Relaxed structures from a DFT study of cyclo[C(CCH2)CHCH(O)CHCH] adsorbed on Ru(10-11)

They can include metastable forms and reference structures, such as a clean host or a free molecule. Learned potentials proposed many of the starting structures, and made any amorphous part.

A slab (C7H6ORu56), relaxed in rev-vdW-DF2 with the first 28 atoms held:
70
Lattice="9.7555 0 0 -4.8777 9.4871 0 0 0 22.5" pbc="T T F"
Ru 3.493 0 6
Ru 8.371 1.355 6
Ru 3.493 2.711 6
Ru -1.385 4.066 6
Ru 3.493 5.421 6
Ru -1.385 6.777 6
Ru 3.493 8.132 6
Ru 0.866 0 6.343
Ru 5.743 1.355 6.343
Ru 0.866 2.711 6.343
Ru 5.744 4.066 6.343
Ru 0.866 5.421 6.343
Ru 5.744 6.777 6.343
Ru 0.866 8.132 6.343
Ru 7.241 0 8.058
Ru 2.363 1.355 8.058
Ru 7.241 2.711 8.058
Ru 2.363 4.066 8.058
Ru -2.515 5.421 8.058
Ru 2.363 6.777 8.058
Ru -2.515 8.132 8.058
Ru 4.614 0 8.401
Ru -0.264 1.355 8.401
Ru 4.614 2.711 8.401
Ru -0.264 4.066 8.401
Ru 4.614 5.421 8.401
Ru -0.264 6.777 8.401
Ru 4.614 8.132 8.401
Ru 6.106 1.368 10.132
Ru 6.107 4.067 10.149
Ru 6.092 6.776 10.149
Ru 1.228 0.011 10.152
Ru 1.251 2.717 10.183
Ru 1.238 5.428 10.176
Ru 1.213 8.138 10.15
Ru 8.367 0.006 10.486
Ru 3.481 1.352 10.471
Ru -1.365 2.712 10.479
Ru 3.475 4.088 10.453
Ru -1.381 5.412 10.483
Ru 3.47 6.793 10.483
Ru -1.415 8.141 10.489
Ru 5.029 0.02 12.132
Ru 4.998 2.7 12.109
Ru 5 5.449 12.127
Ru 0.121 6.796 12.143
Ru 5.003 8.117 12.138
Ru 0.121 1.338 12.166
Ru 0.126 4.085 12.185
Ru -2.537 6.781 12.411
Ru 2.338 8.125 12.423
Ru -2.497 9.44 12.424
Ru 7.203 1.295 12.498
Ru 7.213 4.129 12.465
Ru 2.368 5.486 12.489
Ru 2.464 2.624 12.554
C 7.738 2.659 13.941
O 2.687 4.155 14.027
C -0.569 2.761 14.132
C 0.301 1.592 14.28
C 0.205 3.985 14.331
C 1.668 2.1 14.505
C 6.804 3.56 14.543
H 5.768 3.245 14.708
H -0.085 0.694 14.771
C 1.593 3.594 14.819
H -0.283 4.861 14.766
H 2.376 1.5 15.088
H 7.163 4.309 15.263
H 1.771 3.88 15.876

A slab (C7H6ORu56), relaxed in rev-vdW-DF2 with the first 28 atoms held:
70
Lattice="9.7555 0 0 -4.8777 9.4871 0 0 0 22.5" pbc="T T F"
Ru 3.493 0 6
Ru 8.371 1.355 6
Ru 3.493 2.711 6
Ru -1.385 4.066 6
Ru 3.493 5.421 6
Ru -1.385 6.777 6
Ru 3.493 8.132 6
Ru 0.866 0 6.343
Ru 5.743 1.355 6.343
Ru 0.866 2.711 6.343
Ru 5.744 4.066 6.343
Ru 0.866 5.421 6.343
Ru 5.744 6.777 6.343
Ru 0.866 8.132 6.343
Ru 7.241 0 8.058
Ru 2.363 1.355 8.058
Ru 7.241 2.711 8.058
Ru 2.363 4.066 8.058
Ru -2.515 5.421 8.058
Ru 2.363 6.777 8.058
Ru -2.515 8.132 8.058
Ru 4.614 0 8.401
Ru -0.264 1.355 8.401
Ru 4.614 2.711 8.401
Ru -0.264 4.066 8.401
Ru 4.614 5.421 8.401
Ru -0.264 6.777 8.401
Ru 4.614 8.132 8.401
Ru 1.215 0.026 10.124
Ru 1.226 2.712 10.127
Ru 6.122 4.067 10.145
Ru 1.218 5.417 10.146
Ru 1.206 8.14 10.149
Ru 6.105 1.342 10.152
Ru 6.098 6.796 10.157
Ru 3.47 1.378 10.506
Ru 8.365 2.696 10.468
Ru 3.501 4.076 10.483
Ru -1.411 5.429 10.474
Ru 3.464 6.779 10.477
Ru -1.419 8.148 10.506
Ru 3.463 9.485 10.48
Ru 0.168 1.38 12.13
Ru 0.14 4.043 12.131
Ru 0.126 6.759 12.133
Ru 5.019 8.194 12.131
Ru 5.029 2.664 12.169
Ru 5.019 5.499 12.159
Ru 0.1 9.463 12.173
Ru 7.279 1.3 12.442
Ru 2.324 5.453 12.419
Ru -2.507 6.817 12.447
Ru 2.347 8.115 12.414
Ru 2.321 0.011 12.523
Ru 7.282 4.08 12.467
Ru 2.374 2.764 12.609
C 5.857 4.488 13.925
O 3.832 0.061 13.953
C 4.867 3.469 14.213
C 5.749 5.889 14.192
C 5.222 2.07 14.261
C 3.398 3.58 14.441
H -3.027 6.433 14.38
H 6.224 1.783 14.622
C 2.864 2.258 14.639
C 4.02 1.263 14.726
H 2.95 4.487 14.865
H 4.982 6.316 14.852
H 1.968 2.076 15.236
H 4.155 0.919 15.772

A slab (C7H6ORu56), relaxed in rev-vdW-DF2 with the first 28 atoms held:
70
Lattice="9.7555 0 0 -4.8777 9.4871 0 0 0 22.5" pbc="T T F"
Ru 3.493 0 6
Ru 8.371 1.355 6
Ru 3.493 2.711 6
Ru -1.385 4.066 6
Ru 3.493 5.421 6
Ru -1.385 6.777 6
Ru 3.493 8.132 6
Ru 0.866 0 6.343
Ru 5.743 1.355 6.343
Ru 0.866 2.711 6.343
Ru 5.744 4.066 6.343
Ru 0.866 5.421 6.343
Ru 5.744 6.777 6.343
Ru 0.866 8.132 6.343
Ru 7.241 0 8.058
Ru 2.363 1.355 8.058
Ru 7.241 2.711 8.058
Ru 2.363 4.066 8.058
Ru -2.515 5.421 8.058
Ru 2.363 6.777 8.058
Ru -2.515 8.132 8.058
Ru 4.614 0 8.401
Ru -0.264 1.355 8.401
Ru 4.614 2.711 8.401
Ru -0.264 4.066 8.401
Ru 4.614 5.421 8.401
Ru -0.264 6.777 8.401
Ru 4.614 8.132 8.401
Ru 1.218 0.019 10.131
Ru 1.225 2.711 10.127
Ru 6.109 4.064 10.137
Ru 1.222 5.422 10.147
Ru 6.106 6.805 10.143
Ru 6.104 1.348 10.152
Ru 1.206 8.146 10.152
Ru 8.342 0.004 10.484
Ru 3.473 1.375 10.51
Ru -1.393 2.714 10.478
Ru 3.495 4.076 10.477
Ru -1.413 5.421 10.483
Ru 3.458 6.793 10.471
Ru -1.41 8.146 10.515
Ru 0.165 1.365 12.131
Ru 0.159 4.06 12.136
Ru 5.001 5.451 12.107
Ru 0.151 6.769 12.133
Ru 5.048 8.164 12.143
Ru 5.031 2.673 12.186
Ru 0.111 9.478 12.183
Ru 7.281 1.312 12.437
Ru 2.337 5.457 12.424
Ru -2.489 6.79 12.444
Ru 2.37 8.129 12.417
Ru 2.34 0.001 12.538
Ru 7.293 4.098 12.482
Ru 2.362 2.751 12.572
C 5.639 4.718 13.878
O 3.865 0.135 13.963
C 4.792 3.575 14.195
C 5.202 2.195 14.31
C 3.316 3.639 14.379
C 6.891 5.177 14.367
H -2.698 6.301 14.415
C 2.825 2.304 14.615
C 4.01 1.348 14.739
H 6.204 1.934 14.682
H 2.851 4.542 14.797
H 1.931 2.11 15.212
H -2.344 4.706 15.214
H 4.126 1.005 15.787

A slab (C7H6ORu56), relaxed in rev-vdW-DF2 with the first 28 atoms held:
70
Lattice="9.7555 0 0 -4.8777 9.4871 0 0 0 22.5" pbc="T T F"
Ru 3.493 0 6
Ru 8.371 1.355 6
Ru 3.493 2.711 6
Ru -1.385 4.066 6
Ru 3.493 5.421 6
Ru -1.385 6.777 6
Ru 3.493 8.132 6
Ru 0.866 0 6.343
Ru 5.743 1.355 6.343
Ru 0.866 2.711 6.343
Ru 5.744 4.066 6.343
Ru 0.866 5.421 6.343
Ru 5.744 6.777 6.343
Ru 0.866 8.132 6.343
Ru 7.241 0 8.058
Ru 2.363 1.355 8.058
Ru 7.241 2.711 8.058
Ru 2.363 4.066 8.058
Ru -2.515 5.421 8.058
Ru 2.363 6.777 8.058
Ru -2.515 8.132 8.058
Ru 4.614 0 8.401
Ru -0.264 1.355 8.401
Ru 4.614 2.711 8.401
Ru -0.264 4.066 8.401
Ru 4.614 5.421 8.401
Ru -0.264 6.777 8.401
Ru 4.614 8.132 8.401
Ru 6.115 1.365 10.134
Ru 6.098 4.068 10.148
Ru 6.093 6.777 10.141
Ru 1.229 0.019 10.154
Ru 1.231 2.721 10.159
Ru 1.239 5.435 10.185
Ru 1.213 8.137 10.151
Ru 8.362 0.012 10.482
Ru 3.495 1.348 10.453
Ru -1.379 2.716 10.48
Ru 3.447 4.083 10.493
Ru -1.377 5.415 10.487
Ru 3.47 6.798 10.476
Ru -1.413 8.138 10.487
Ru 5.013 0.021 12.13
Ru 4.975 2.69 12.127
Ru 4.988 5.451 12.136
Ru 0.131 6.804 12.146
Ru 4.998 8.117 12.137
Ru 0.139 1.361 12.181
Ru 0.113 4.11 12.184
Ru -2.544 6.787 12.405
Ru 2.34 8.148 12.421
Ru -2.503 9.442 12.422
Ru 7.222 1.279 12.496
Ru 2.434 2.656 12.47
Ru 7.188 4.122 12.46
Ru 2.417 5.44 12.569
C 7.757 2.649 13.931
C -0.567 2.903 14.131
C 0.484 1.885 14.284
C 0.019 4.213 14.339
C 1.77 2.612 14.484
C 6.757 3.485 14.523
O 2.299 5.066 14.457
H 5.742 3.099 14.671
H -0.597 5.047 14.687
H 0.258 0.948 14.806
C 1.416 4.054 14.905
H 2.539 2.111 15.087
H 7.049 4.248 15.258
H 1.401 4.132 16.017

A slab (C7H6ORu56), relaxed in rev-vdW-DF2 with the first 28 atoms held:
70
Lattice="9.7555 0 0 -4.8777 9.4871 0 0 0 22.5" pbc="T T F"
Ru 3.493 0 6
Ru 8.371 1.355 6
Ru 3.493 2.711 6
Ru -1.385 4.066 6
Ru 3.493 5.421 6
Ru -1.385 6.777 6
Ru 3.493 8.132 6
Ru 0.866 0 6.343
Ru 5.743 1.355 6.343
Ru 0.866 2.711 6.343
Ru 5.744 4.066 6.343
Ru 0.866 5.421 6.343
Ru 5.744 6.777 6.343
Ru 0.866 8.132 6.343
Ru 7.241 0 8.058
Ru 2.363 1.355 8.058
Ru 7.241 2.711 8.058
Ru 2.363 4.066 8.058
Ru -2.515 5.421 8.058
Ru 2.363 6.777 8.058
Ru -2.515 8.132 8.058
Ru 4.614 0 8.401
Ru -0.264 1.355 8.401
Ru 4.614 2.711 8.401
Ru -0.264 4.066 8.401
Ru 4.614 5.421 8.401
Ru -0.264 6.777 8.401
Ru 4.614 8.132 8.401
Ru 1.23 0.005 10.137
Ru 1.22 2.72 10.135
Ru 1.216 5.432 10.123
Ru 1.215 8.135 10.11
Ru 6.099 1.358 10.158
Ru 6.108 4.064 10.155
Ru 6.116 6.793 10.176
Ru 3.486 1.373 10.493
Ru 8.355 2.693 10.468
Ru 3.492 4.077 10.494
Ru -1.415 5.422 10.465
Ru 3.477 6.793 10.507
Ru -1.392 8.148 10.46
Ru 3.472 9.46 10.527
Ru 0.125 1.372 12.141
Ru 0.125 4.071 12.138
Ru 4.99 5.436 12.141
Ru 0.149 6.774 12.102
Ru 0.151 9.457 12.123
Ru 4.975 2.681 12.201
Ru 5.021 8.152 12.203
Ru 2.367 0.048 12.413
Ru 7.245 1.339 12.429
Ru 2.312 2.703 12.408
Ru 7.302 4.035 12.46
Ru 2.317 5.38 12.473
Ru -2.455 6.793 12.484
Ru 2.353 8.155 12.565
C 5.905 4.042 13.958
C 5.336 5.36 14.213
C 3.912 5.692 14.252
C 6.145 6.605 14.301
C 5.183 7.731 14.341
C 5.308 2.802 14.352
O 2.709 7.874 14.432
H 5.98 1.975 14.628
H 3.211 4.945 14.673
C 3.84 7.129 14.788
H -2.698 6.601 14.93
H -4.264 8.633 14.884
H 4.396 2.812 14.968
H 3.829 7.067 15.902
